Relaxed point defects in Sb4SiTe7 (P-3m1)

Each is one defect in a periodic cell, named by the atoms that it adds and removes. Nearby atoms may have rearranged, and its site needn't be the most stable one. Unless it was free, the lattice is the bulk crystal's, which may come from another functional.

One interstitial Sb atom (Sb29Si7Te49, charge -3), loosely relaxed in r2SCAN+rVV10:
85
Lattice="-8.4938 -7.3559 0 2.1235 -11.0338 0 -2.1235 -3.6779 24.0191" pbc="T T T"
Te -6.435 -13.521 1.443
Te -4.231 -9.781 1.418
Te -2.134 -13.478 1.482
Te 0.051 -9.841 1.451
Te -6.342 -6.131 1.467
Te -2.114 -6.099 1.467
Te 0.022 -2.463 1.501
Sb -4.342 -12.301 3.42
Sb -2.103 -8.639 3.35
Sb -6.353 -15.986 3.492
Sb -0.024 -12.322 3.468
Sb -6.377 -8.612 3.512
Sb -0.007 -4.957 3.533
Sb -4.226 -4.931 3.495
Te -2.313 -11.041 5.059
Te -4.11 -7.413 5.139
Te -6.389 -18.429 5.224
Te -4.273 -14.613 5.196
Te -6.405 -11.005 5.236
Te 0.016 -7.411 5.194
Te -2.153 -3.675 5.255
Te -6.034 -6.161 7.37
Te -0.369 -10.844 7.713
Te -2.118 -13.566 8.517
Te -1.76 -6.311 8.481
Te -6.127 -13.192 8.553
Te -8.364 -9.825 8.663
Te -4.12 -9.596 8.769
Sb 0.526 -8.435 8.795
Sb -4.421 -5.192 9.51
Sb -5.237 -16.606 9.814
Sb 0.007 -12.374 10.17
Sb -8.304 -12.215 10.319
Sb -4.197 -12.059 10.325
Sb -1.947 -8.495 10.517
Sb -6.454 -8.36 10.507
Te -2.127 -3.727 12.211
Te -6.29 -11.008 12.328
Te -1.984 -10.971 12.333
Te -6.442 -18.373 12.389
Te -8.314 -14.682 12.41
Te -4.177 -14.627 12.41
Te -4.24 -7.282 12.372
Sb -8.544 -9.751 14.21
Sb -4.173 -9.683 14.195
Sb -1.915 -6.067 14.18
Sb -4.227 -17.117 14.278
Sb -2.145 -13.528 14.263
Sb -6.201 -13.439 14.267
Sb 0.004 -9.754 14.396
Te -6.346 -8.569 15.944
Te -6.334 -15.875 16.045
Te -2.115 -15.914 15.967
Te -8.482 -12.226 15.99
Te -4.163 -12.193 16.003
Te 0.052 -12.223 16.022
Te -2.125 -8.494 16.005
Te -6.298 -18.408 18.644
Te -8.437 -14.723 18.639
Te -4.191 -14.726 18.591
Te -6.328 -11.052 18.624
Te -4.203 -7.366 18.646
Te -2.082 -3.709 18.626
Te -2.056 -11.038 18.652
Sb -4.233 -17.161 20.345
Sb -6.328 -13.514 20.338
Sb -2.112 -13.514 20.313
Sb -8.487 -9.843 20.343
Sb -8.454 -17.165 20.356
Sb -4.247 -9.83 20.356
Sb -2.111 -6.144 20.36
Te -8.461 -19.636 22.354
Te -6.347 -15.95 22.372
Te -2.081 -15.947 22.368
Te -8.456 -12.283 22.358
Te -4.217 -12.269 22.351
Te -6.345 -8.579 22.35
Te -2.104 -8.59 22.367
Si -6.391 -18.453 23.909
Si -8.51 -14.762 23.914
Si -4.256 -14.737 23.93
Si -10.58 -11.084 23.911
Si -6.357 -11.077 23.91
Si -2.119 -11.064 23.909
Si -4.263 -7.372 23.923

One interstitial Si atom (Sb28Si8Te49, charge +2), relaxed in r2SCAN+rVV10:
85
Lattice="-8.4938 -7.3559 0 2.1235 -11.0338 0 -2.1235 -3.6779 24.0191" pbc="T T T"
Te -6.381 -13.489 1.516
Te -2.151 -13.458 1.486
Te -4.252 -9.814 1.529
Te -6.387 -6.144 1.489
Te -2.104 -6.14 1.486
Te -0.002 -2.433 1.544
Te -0.004 -9.818 1.564
Sb -4.235 -4.94 3.306
Sb -6.408 -15.996 3.531
Sb -0.049 -12.253 3.524
Sb -4.227 -12.209 3.536
Sb -6.47 -8.613 3.534
Sb -2.073 -8.596 3.52
Sb 0.038 -4.982 3.52
Te -4.199 -14.736 5.247
Te -4.281 -7.262 5.23
Te -2.202 -3.722 5.245
Te -6.438 -18.387 5.273
Te -6.41 -11.03 5.261
Te -2.161 -11.003 5.274
Te -0.004 -7.361 5.273
Si -4.29 -4.889 6.804
Te -4.188 -17.109 8.438
Te -2.101 -13.553 8.448
Te -6.38 -13.479 8.376
Te -8.453 -9.793 8.378
Te -4.215 -9.824 8.377
Te 0.022 -9.799 8.393
Te -2.178 -6.102 8.425
Sb -8.47 -12.203 10.101
Sb -4.297 -12.242 10.12
Sb 0.066 -12.212 10.139
Sb -6.337 -8.606 10.116
Sb -2.14 -8.616 10.123
Sb -6.425 -15.87 10.153
Sb -4.258 -4.875 10.351
Te -6.38 -11.016 12.048
Te -6.364 -18.395 12.078
Te -8.497 -14.686 12.098
Te -4.285 -14.684 12.145
Te -2.138 -11.024 12.085
Te -4.24 -7.387 12.142
Te -2.099 -3.649 12.134
Sb 0 -9.803 14.025
Sb -4.24 -17.165 14.085
Sb -6.4 -13.487 14.129
Sb -2.116 -13.485 14.086
Sb -8.488 -9.788 14.132
Sb -4.232 -9.826 14.122
Sb -2.125 -6.128 14.076
Te -6.397 -15.923 15.774
Te -2.155 -15.925 15.778
Te -4.258 -12.276 15.816
Te -8.537 -12.236 15.828
Te -0.002 -12.225 15.78
Te -6.378 -8.563 15.817
Te -2.136 -8.58 15.771
Te -6.333 -18.405 18.648
Te -6.342 -11.049 18.638
Te -2.091 -3.69 18.644
Te -8.468 -14.739 18.666
Te -4.218 -14.733 18.656
Te -2.081 -11.063 18.656
Te -4.194 -7.372 18.655
Sb -8.505 -17.184 20.346
Sb -4.235 -17.163 20.337
Sb -6.353 -13.486 20.341
Sb -8.486 -9.818 20.312
Sb -2.124 -13.488 20.384
Sb -4.234 -9.811 20.351
Sb -2.108 -6.114 20.353
Te -8.484 -19.638 22.376
Te -2.112 -15.953 22.378
Te -6.357 -15.938 22.388
Te -8.481 -12.273 22.386
Te -4.228 -12.272 22.372
Te -6.339 -8.6 22.381
Te -2.117 -8.593 22.378
Si -4.314 -14.705 23.92
Si -6.383 -11.03 23.938
Si -2.052 -11.021 23.9
Si -4.276 -7.389 23.914
Si -2.128 -3.757 23.921
Si -6.366 -18.397 23.95
Si -8.477 -14.713 23.968

One interstitial Si atom (Sb28Si8Te49, charge +4), relaxed in r2SCAN+rVV10:
85
Lattice="-8.4938 -7.3559 0 2.1235 -11.0338 0 -2.1235 -3.6779 24.0191" pbc="T T T"
Te -6.403 -13.474 1.51
Te -2.151 -13.465 1.548
Te 0.021 -9.809 1.519
Te -6.377 -6.131 1.5
Te -2.143 -6.1 1.52
Te -0.014 -2.45 1.497
Te -4.279 -9.78 1.551
Sb -6.388 -15.879 3.431
Sb -0.156 -12.387 3.401
Sb -4.274 -12.07 3.4
Sb -6.438 -8.668 3.442
Sb -1.942 -8.652 3.388
Sb -4.207 -4.904 3.424
Sb -0.025 -4.913 3.673
Te -2.154 -11.011 5.182
Te -6.392 -18.3 5.323
Te -4.275 -14.722 5.313
Te -6.412 -11 5.268
Te -0.019 -7.366 5.252
Te -4.343 -7.324 5.306
Te -2.195 -3.668 5.257
Si -6.407 -6.102 6.157
Te -6.357 -13.503 8.388
Te -2.059 -13.482 8.402
Te -4.237 -9.858 8.398
Te -8.463 -9.824 8.377
Te -0.002 -9.781 8.4
Te -2.108 -6.119 8.402
Te -6.305 -6.153 8.634
Sb -8.482 -12.266 10.076
Sb -4.237 -12.285 10.101
Sb 0.029 -12.214 10.093
Sb -2.151 -8.571 10.114
Sb -6.513 -15.854 10.228
Sb -6.378 -8.799 10.211
Sb -4.06 -4.768 10.25
Te -6.36 -18.4 12.128
Te -4.249 -14.712 12.144
Te -6.359 -11.071 12.097
Te -2.121 -11.04 12.104
Te -4.246 -7.353 12.132
Te -0.024 -7.335 12.091
Te -2.074 -3.653 12.099
Sb -4.217 -9.81 14.047
Sb 0.002 -9.842 14.031
Sb -4.247 -17.174 14.054
Sb -2.128 -13.487 14.058
Sb -2.163 -6.124 14.137
Sb -6.364 -13.541 14.164
Sb -8.444 -9.785 14.165
Te -6.406 -15.951 15.802
Te -2.15 -15.93 15.791
Te -4.244 -12.263 15.79
Te -8.507 -12.249 15.834
Te -0.005 -12.235 15.777
Te -6.371 -8.573 15.811
Te -2.142 -8.582 15.769
Te -6.347 -18.41 18.642
Te -4.235 -14.741 18.594
Te -2.099 -11.042 18.63
Te -4.2 -7.369 18.646
Te -2.098 -3.674 18.638
Te -8.479 -14.737 18.654
Te -6.324 -11.052 18.668
Sb -8.497 -17.198 20.308
Sb -4.225 -17.146 20.29
Sb -6.37 -13.506 20.326
Sb -2.166 -13.481 20.278
Sb -8.479 -9.809 20.307
Sb -4.25 -9.784 20.343
Sb -2.088 -6.105 20.316
Te -8.516 -19.63 22.395
Te -6.356 -15.952 22.411
Te -2.127 -15.936 22.401
Te -8.466 -12.279 22.387
Te -4.229 -12.277 22.395
Te -6.367 -8.589 22.382
Te -2.103 -8.567 22.394
Si -4.241 -14.726 23.83
Si -6.541 -18.438 23.932
Si -8.488 -14.697 23.891
Si -10.547 -11.144 23.917
Si -2.095 -11.028 23.876
Si -6.329 -10.886 23.942
Si -4.218 -7.383 23.877

One interstitial Si atom (Sb28Si8Te49, charge -2), relaxed in r2SCAN+rVV10:
85
Lattice="-8.4938 -7.3559 0 2.1235 -11.0338 0 -2.1235 -3.6779 24.0191" pbc="T T T"
Si -4.217 -14.698 0.083
Si -2.02 -11.159 0.072
Si -6.319 -11.021 0.115
Si -4.185 -7.415 0.112
Si 0.073 -7.31 0.099
Si -2.051 -3.729 0.074
Si -8.364 -7.389 0.15
Te -6.335 -13.503 1.696
Te -2.08 -13.469 1.695
Te -4.221 -9.802 1.666
Te 0.048 -9.83 1.678
Te -6.341 -6.155 1.673
Te -2.106 -6.139 1.661
Te 0.04 -2.471 1.68
Sb -6.342 -15.971 3.668
Sb -4.192 -12.279 3.663
Sb 0.034 -12.251 3.659
Sb -6.328 -8.606 3.666
Sb -2.06 -8.618 3.665
Sb -4.201 -4.93 3.716
Sb 0.042 -4.921 3.713
Te -6.36 -18.392 5.403
Te -4.261 -14.686 5.394
Te -6.375 -11.03 5.411
Te -2.126 -11.017 5.402
Te -4.252 -7.354 5.399
Te -0.01 -7.368 5.409
Te -2.13 -3.67 5.396
Te -4.28 -17.091 8.134
Te -6.475 -13.471 8.117
Te -2.191 -13.468 8.146
Te -4.28 -9.769 8.12
Te -0.029 -9.823 8.114
Te -2.169 -6.131 8.138
Te -8.552 -9.788 8.158
Sb -6.451 -15.891 9.812
Sb -0.12 -12.216 9.843
Sb -8.571 -12.236 9.853
Sb -4.324 -12.165 9.875
Sb -6.45 -8.559 9.908
Sb -2.223 -8.544 9.904
Sb -4.335 -4.881 9.883
Te -6.472 -18.376 11.819
Te -4.312 -14.653 11.813
Te -2.301 -11.053 11.765
Te -6.459 -10.895 11.779
Te -4.269 -7.355 11.783
Te -0.09 -7.325 11.844
Te -2.206 -3.65 11.902
Sb -4.416 -17.09 13.685
Sb -6.498 -13.451 13.793
Sb -0.138 -9.776 13.812
Sb -2.2 -13.455 13.859
Sb -8.589 -9.771 13.866
Sb -4.376 -9.794 13.896
Sb -2.246 -6.087 13.865
Si -6.53 -15.885 14.746
Te -2.301 -15.894 15.528
Te -6.486 -8.489 15.543
Te -8.599 -12.259 15.572
Te -4.386 -12.262 15.574
Te -0.072 -12.193 15.588
Te -2.205 -8.547 15.594
Te -6.028 -16.075 17.088
Te -8.398 -14.743 18.754
Te -6.299 -11.062 18.808
Te -2.033 -11.075 18.828
Te -4.181 -7.377 18.776
Te -2.016 -3.716 18.816
Te -6.327 -18.635 18.898
Te -3.954 -14.586 18.924
Sb -2.045 -6.177 20.427
Sb -8.406 -17.21 20.517
Sb -6.261 -13.478 20.527
Sb -4.189 -9.832 20.525
Sb -4.124 -17.183 20.598
Sb -1.974 -13.438 20.628
Sb -8.439 -9.908 20.593
Te -6.294 -15.971 22.544
Te -4.178 -12.26 22.527
Te -6.298 -8.583 22.535
Te -8.34 -19.578 22.621
Te -2.096 -15.975 22.556
Te -8.451 -12.387 22.601
Te -2.081 -8.611 22.565

One interstitial Si atom (Sb28Si8Te49, charge -4), relaxed in r2SCAN+rVV10:
85
Lattice="-8.4938 -7.3559 0 2.1235 -11.0338 0 -2.1235 -3.6779 24.0191" pbc="T T T"
Te -2.291 -13.463 1.324
Te -6.431 -13.597 1.416
Te 0.022 -9.852 1.428
Te -6.529 -6.119 1.355
Te -2.207 -6.074 1.429
Te -0.108 -2.526 1.401
Te -4.372 -9.656 1.466
Sb -4.315 -12.112 3.316
Sb -0.149 -12.531 3.352
Sb -2.076 -8.645 3.352
Sb -0.025 -5.073 3.386
Sb -4.655 -4.799 3.688
Sb -6.669 -8.562 3.815
Te -2.207 -11.009 5.009
Te -2.244 -3.879 5.046
Sb -5.856 -16.283 5.066
Te -6.396 -11.028 5.229
Te 0.054 -7.522 5.198
Si -5.55 -6.665 5.332
Te -3.936 -14.056 5.443
Te -6.888 -19.017 5.45
Te -3.147 -7.441 5.771
Te -4.233 -17.1 8.029
Te -6.342 -13.448 8.417
Te -2.039 -13.41 8.444
Te -4.184 -9.766 8.377
Te 0.058 -9.75 8.397
Te -8.433 -9.817 8.472
Te -2.002 -5.977 8.525
Sb -6.319 -8.426 10.03
Sb -6.279 -15.907 10.074
Sb -4.233 -12.163 10.111
Sb -2.079 -8.51 10.135
Sb -4.287 -4.869 10.073
Sb -8.416 -12.163 10.239
Sb 0.024 -12.18 10.171
Te -6.343 -18.321 12.124
Te -8.455 -14.705 12.116
Te -4.241 -14.65 12.113
Te -2.101 -10.966 12.09
Te -6.301 -10.9 12.131
Te -4.237 -7.29 12.091
Te -2.146 -3.621 12.108
Sb -2.064 -6.128 14.046
Sb -4.218 -17.094 14.085
Sb -6.35 -13.408 14.051
Sb -2.119 -13.444 14.099
Sb -8.506 -9.772 14.065
Sb 0.043 -9.761 14.093
Sb -4.217 -9.732 14.137
Te -6.377 -15.865 15.803
Te -2.119 -15.878 15.798
Te -8.522 -12.193 15.794
Te -4.287 -12.19 15.818
Te -0.012 -12.206 15.821
Te -6.386 -8.505 15.801
Te -2.128 -8.489 15.85
Te -6.378 -18.403 18.576
Te -8.506 -14.722 18.583
Te -4.287 -14.703 18.574
Te -2.145 -11.057 18.571
Te -6.41 -11.05 18.571
Te -4.269 -7.364 18.556
Te -2.157 -3.71 18.559
Sb -8.499 -17.173 20.314
Sb -4.298 -17.174 20.311
Sb -2.192 -13.503 20.332
Sb -8.557 -9.853 20.341
Sb -4.304 -9.878 20.288
Sb -2.198 -6.141 20.289
Sb -6.419 -13.515 20.362
Te -6.444 -8.587 22.248
Te -8.57 -19.642 22.264
Te -6.438 -15.952 22.268
Te -2.182 -15.938 22.283
Te -8.555 -12.272 22.279
Te -4.286 -12.24 22.268
Te -2.161 -8.613 22.299
Si -6.415 -18.562 23.843
Si -0.035 -14.714 23.837
Si -8.529 -14.986 23.928
Si -2.269 -11.084 23.913
Si -6.636 -10.973 23.939
Si -4.196 -7.397 23.922
Si -4.183 -14.698 23.984

One interstitial Si atom (Sb28Si8Te49, charge +3, atomic moments summing to 0.5 μB), relaxed in r2SCAN+rVV10:
85
Lattice="-8.4938 -7.3559 0 2.1235 -11.0338 0 -2.1235 -3.6779 24.0191" pbc="T T T"
Te -6.405 -13.474 1.501
Te -2.148 -13.461 1.532
Te -4.27 -9.784 1.518
Te 0.006 -9.811 1.495
Te -6.375 -6.124 1.489
Te -2.144 -6.108 1.497
Te -0.028 -2.447 1.49
Sb -6.394 -15.891 3.424
Sb -0.118 -12.363 3.431
Sb -4.268 -12.106 3.418
Sb -6.431 -8.663 3.445
Sb -1.982 -8.639 3.408
Sb -4.214 -4.894 3.422
Sb -0.025 -4.915 3.642
Te -2.171 -11.015 5.188
Te -0.023 -7.364 5.248
Te -6.413 -18.324 5.296
Te -4.278 -14.7 5.283
Te -6.413 -11.006 5.259
Te -4.303 -7.327 5.273
Te -2.194 -3.661 5.251
Si -6.401 -6.111 6.158
Te -6.354 -13.506 8.4
Te -2.058 -13.487 8.407
Te -8.452 -9.82 8.39
Te -4.237 -9.85 8.404
Te 0.006 -9.782 8.406
Te -2.104 -6.12 8.402
Te -6.32 -6.14 8.663
Sb -8.481 -12.263 10.083
Sb -4.231 -12.286 10.106
Sb 0.032 -12.219 10.103
Sb -2.148 -8.575 10.117
Sb -6.506 -15.861 10.248
Sb -6.365 -8.776 10.231
Sb -4.07 -4.784 10.253
Te -6.361 -18.398 12.136
Te -4.247 -14.712 12.143
Te -6.357 -11.079 12.109
Te -2.116 -11.039 12.106
Te -4.245 -7.359 12.137
Te -0.029 -7.334 12.105
Te -2.067 -3.648 12.115
Sb 0.002 -9.837 14.045
Sb -4.244 -17.175 14.064
Sb -2.122 -13.488 14.063
Sb -4.216 -9.817 14.057
Sb -2.156 -6.128 14.142
Sb -6.363 -13.544 14.156
Sb -8.446 -9.794 14.154
Te -6.402 -15.952 15.806
Te -2.153 -15.923 15.798
Te -8.512 -12.251 15.829
Te -4.242 -12.268 15.789
Te -0.003 -12.236 15.777
Te -6.366 -8.571 15.807
Te -2.144 -8.582 15.782
Te -8.471 -14.727 18.642
Te -4.226 -14.735 18.615
Te -2.095 -11.045 18.648
Te -4.206 -7.367 18.647
Te -2.099 -3.679 18.632
Te -6.346 -18.412 18.656
Te -6.341 -11.044 18.653
Sb -8.494 -17.182 20.325
Sb -4.23 -17.148 20.309
Sb -6.374 -13.492 20.319
Sb -2.153 -13.481 20.306
Sb -8.488 -9.816 20.323
Sb -4.254 -9.789 20.348
Sb -2.093 -6.103 20.316
Te -8.509 -19.618 22.372
Te -6.357 -15.942 22.384
Te -2.118 -15.946 22.385
Te -8.475 -12.278 22.38
Te -4.232 -12.268 22.369
Te -6.366 -8.599 22.368
Te -2.121 -8.571 22.375
Si -4.243 -14.722 23.833
Si -6.508 -18.427 23.917
Si -8.491 -14.708 23.881
Si -10.568 -11.118 23.918
Si -2.108 -11.031 23.869
Si -6.326 -10.923 23.95
Si -4.23 -7.383 23.888

One interstitial Si atom (Sb28Si8Te49, charge -3, atomic moments summing to 0.5 μB), relaxed in r2SCAN+rVV10:
85
Lattice="-8.4938 -7.3559 0 2.1235 -11.0338 0 -2.1235 -3.6779 24.0191" pbc="T T T"
Te -2.294 -13.476 1.321
Te -6.504 -6.134 1.329
Te -6.439 -13.59 1.412
Te 0.02 -9.851 1.414
Te -4.364 -9.673 1.435
Te -2.208 -6.091 1.394
Te -0.117 -2.533 1.393
Sb -0.189 -12.513 3.335
Sb -4.348 -12.105 3.307
Sb -2.095 -8.654 3.323
Sb -0.064 -5.049 3.382
Sb -4.67 -4.809 3.704
Sb -6.714 -8.56 3.845
Sb -5.908 -16.266 4.812
Te -2.229 -11.01 4.996
Te -2.252 -3.833 5.056
Te -6.427 -11.025 5.227
Te -0.002 -7.515 5.204
Te -4.012 -14.076 5.423
Te 1.561 -11.586 5.43
Si -5.683 -6.605 5.376
Te -3.224 -7.423 5.714
Te -6.257 -6.089 8.256
Te -6.337 -13.438 8.434
Te -2.019 -13.411 8.449
Te -4.185 -9.775 8.392
Te 0.061 -9.748 8.417
Te -8.425 -9.811 8.472
Te -2.002 -5.987 8.527
Sb -6.303 -15.876 10.126
Sb -4.212 -12.169 10.121
Sb -6.308 -8.496 10.101
Sb -2.082 -8.507 10.141
Sb -8.427 -12.168 10.238
Sb 0.046 -12.17 10.165
Sb -4.221 -4.822 10.162
Te -6.319 -18.327 12.124
Te -8.45 -14.697 12.119
Te -4.228 -14.648 12.121
Te -2.087 -10.971 12.108
Te -6.294 -10.935 12.137
Te -4.213 -7.298 12.11
Te -2.11 -3.607 12.135
Sb -4.204 -17.1 14.086
Sb -6.338 -13.426 14.088
Sb -2.098 -13.434 14.109
Sb -8.469 -9.756 14.092
Sb -4.206 -9.751 14.123
Sb 0.048 -9.766 14.092
Sb -2.079 -6.103 14.077
Te -6.361 -15.878 15.814
Te -2.11 -15.88 15.81
Te -8.498 -12.197 15.802
Te -4.26 -12.196 15.825
Te 0.007 -12.203 15.823
Te -6.365 -8.51 15.808
Te -2.109 -8.515 15.83
Te -6.372 -18.41 18.575
Te -8.495 -14.72 18.588
Te -4.27 -14.713 18.57
Te -2.139 -11.065 18.571
Te -6.405 -11.046 18.566
Te -4.258 -7.375 18.564
Te -2.149 -3.708 18.559
Sb -8.496 -17.181 20.314
Sb -4.297 -17.176 20.307
Sb -6.418 -13.514 20.346
Sb -2.192 -13.503 20.327
Sb -8.557 -9.85 20.34
Sb -4.304 -9.877 20.281
Sb -2.186 -6.135 20.284
Te -8.559 -19.646 22.249
Te -6.442 -8.597 22.23
Te -6.434 -15.958 22.253
Te -2.171 -15.946 22.272
Te -8.548 -12.286 22.264
Te -4.275 -12.245 22.255
Te -2.157 -8.615 22.282
Si -6.429 -18.567 23.832
Si -2.158 -3.695 23.847
Si -8.532 -14.978 23.914
Si -2.269 -11.068 23.891
Si -6.613 -10.97 23.908
Si -4.201 -7.404 23.886
Si -4.196 -14.704 23.961

One interstitial Te atom (Sb28Si7Te50, charge +2), relaxed in r2SCAN+rVV10:
85
Lattice="-8.4938 -7.3559 0 2.1235 -11.0338 0 -2.1235 -3.6779 24.0191" pbc="T T T"
Te -4.291 -9.881 1.443
Te -2.179 -6.193 1.445
Te -0.104 -2.56 1.413
Te -6.404 -13.532 1.459
Te -2.167 -13.541 1.453
Te -0.026 -9.91 1.465
Te -6.408 -6.182 1.461
Sb -4.285 -5.025 3.214
Sb -0.049 -12.265 3.446
Sb -4.258 -12.249 3.439
Sb -6.455 -8.747 3.442
Sb -2.159 -8.715 3.445
Sb 0.002 -5.082 3.445
Sb -6.446 -16.071 3.478
Te -4.376 -7.538 5.014
Te -6.431 -18.448 5.201
Te -4.357 -14.754 5.164
Te -6.442 -11.117 5.18
Te -2.181 -11.088 5.195
Te -0.092 -7.441 5.195
Te -2.104 -3.71 5.171
Te -4.261 -4.851 6.803
Te -4.266 -17.117 8.514
Te -6.276 -13.402 8.462
Te -8.448 -9.74 8.454
Te -4.203 -9.737 8.461
Te 0.06 -9.717 8.477
Te -2.026 -6.076 8.511
Te -2.01 -13.274 8.654
Sb -6.371 -15.761 10.211
Sb -8.412 -12.13 10.168
Sb -4.217 -12.111 10.217
Sb 0.093 -12.077 10.232
Sb -6.326 -8.563 10.191
Sb -2.099 -8.565 10.201
Sb -4.205 -4.772 10.428
Te -6.272 -18.274 12.235
Te -8.469 -14.643 12.157
Te -4.208 -14.613 12.18
Te -2.09 -10.962 12.191
Te -6.352 -10.93 12.173
Te -4.207 -7.297 12.159
Te -2.074 -3.6 12.152
Sb -4.208 -17.11 14.134
Sb 0.056 -9.734 14.112
Sb -6.379 -13.431 14.181
Sb -2.069 -13.438 14.184
Sb -4.208 -9.766 14.159
Sb -8.444 -9.699 14.166
Sb -2.094 -6.068 14.162
Te -6.345 -15.865 15.852
Te -2.071 -15.857 15.893
Te -8.497 -12.194 15.873
Te -4.239 -12.213 15.859
Te 0.03 -12.168 15.873
Te -6.368 -8.504 15.87
Te -2.113 -8.516 15.852
Te -6.372 -18.439 18.632
Te -8.467 -14.782 18.63
Te -4.24 -14.746 18.611
Te -6.352 -11.085 18.612
Te -2.11 -11.084 18.623
Te -4.251 -7.415 18.609
Te -2.113 -3.706 18.609
Sb -4.284 -17.204 20.289
Sb -6.385 -13.514 20.336
Sb -2.15 -13.501 20.322
Sb -8.485 -9.848 20.341
Sb -4.266 -9.834 20.311
Sb -2.119 -6.126 20.291
Sb -8.514 -17.2 20.354
Te -2.138 -15.998 22.338
Te -8.526 -12.328 22.335
Te -6.398 -8.654 22.325
Te -2.146 -8.651 22.34
Te -8.506 -19.678 22.36
Te -6.386 -15.986 22.358
Te -4.254 -12.306 22.363
Si -2.063 -11.036 23.82
Si -6.376 -18.45 23.889
Si -8.539 -14.795 23.915
Si -4.275 -14.739 23.874
Si -6.411 -11.043 23.881
Si -4.254 -7.384 23.921
Si -2.221 -3.839 23.879

One interstitial Te atom (Sb28Si7Te50, charge +4), relaxed in r2SCAN+rVV10:
85
Lattice="-8.4938 -7.3559 0 2.1235 -11.0338 0 -2.1235 -3.6779 24.0191" pbc="T T T"
Te -6.365 -13.5 1.474
Te -2.149 -13.474 1.469
Te -4.256 -9.816 1.483
Te -0.001 -9.822 1.515
Te -6.376 -6.13 1.464
Te -2.12 -6.141 1.455
Te -0.02 -2.448 1.503
Sb -4.24 -4.958 3.185
Sb -6.451 -16.032 3.467
Sb -0.048 -12.264 3.463
Sb -4.216 -12.167 3.478
Sb -6.518 -8.642 3.484
Sb -2.066 -8.636 3.45
Sb 0.059 -5.038 3.461
Te -4.276 -7.356 5.108
Te -6.448 -18.391 5.227
Te -4.313 -14.679 5.157
Te -6.412 -11.042 5.205
Te -2.145 -11.007 5.223
Te -0.021 -7.389 5.214
Te -2.081 -3.679 5.167
Te -4.3 -4.878 6.796
Te -6.36 -13.456 8.434
Te -8.443 -9.785 8.43
Te -4.224 -9.806 8.418
Te -4.299 -17.15 8.535
Te 0.029 -9.788 8.453
Te -2.085 -6.14 8.508
Te -2.078 -13.439 8.566
Sb -6.445 -15.817 10.212
Sb -8.439 -12.177 10.157
Sb -4.303 -12.209 10.17
Sb 0.117 -12.174 10.194
Sb -6.332 -8.614 10.177
Sb -2.149 -8.646 10.162
Sb -4.251 -4.859 10.455
Te -6.343 -18.368 12.137
Te -6.372 -11.02 12.111
Te -2.124 -11.024 12.147
Te -8.508 -14.675 12.152
Te -4.277 -14.675 12.173
Te -4.236 -7.359 12.167
Te -2.104 -3.652 12.164
Sb -4.236 -17.155 14.149
Sb 0.007 -9.79 14.07
Sb -2.129 -6.12 14.143
Sb -6.419 -13.487 14.184
Sb -2.114 -13.479 14.158
Sb -8.467 -9.752 14.187
Sb -4.213 -9.826 14.17
Te -6.388 -15.919 15.824
Te -2.153 -15.918 15.848
Te 0.008 -12.217 15.841
Te -2.131 -8.58 15.833
Te -4.258 -12.259 15.866
Te -8.533 -12.23 15.869
Te -6.369 -8.552 15.864
Te -6.338 -18.407 18.637
Te -8.474 -14.735 18.647
Te -4.224 -14.726 18.626
Te -2.089 -11.071 18.617
Te -6.332 -11.046 18.606
Te -4.198 -7.372 18.62
Te -2.092 -3.672 18.621
Sb -8.523 -17.208 20.323
Sb -4.242 -17.169 20.293
Sb -6.363 -13.499 20.325
Sb -8.479 -9.84 20.29
Sb -4.235 -9.812 20.31
Sb -2.106 -6.109 20.32
Sb -2.143 -13.491 20.357
Te -8.48 -19.641 22.367
Te -2.112 -15.954 22.363
Te -6.359 -15.934 22.369
Te -8.489 -12.282 22.364
Te -4.231 -12.274 22.366
Te -6.322 -8.606 22.368
Te -2.12 -8.585 22.362
Si -2.024 -11.027 23.846
Si -6.363 -18.42 23.921
Si -8.483 -14.756 23.924
Si -4.351 -14.695 23.879
Si -6.397 -11.025 23.891
Si -4.279 -7.407 23.878
Si -2.167 -3.827 23.869
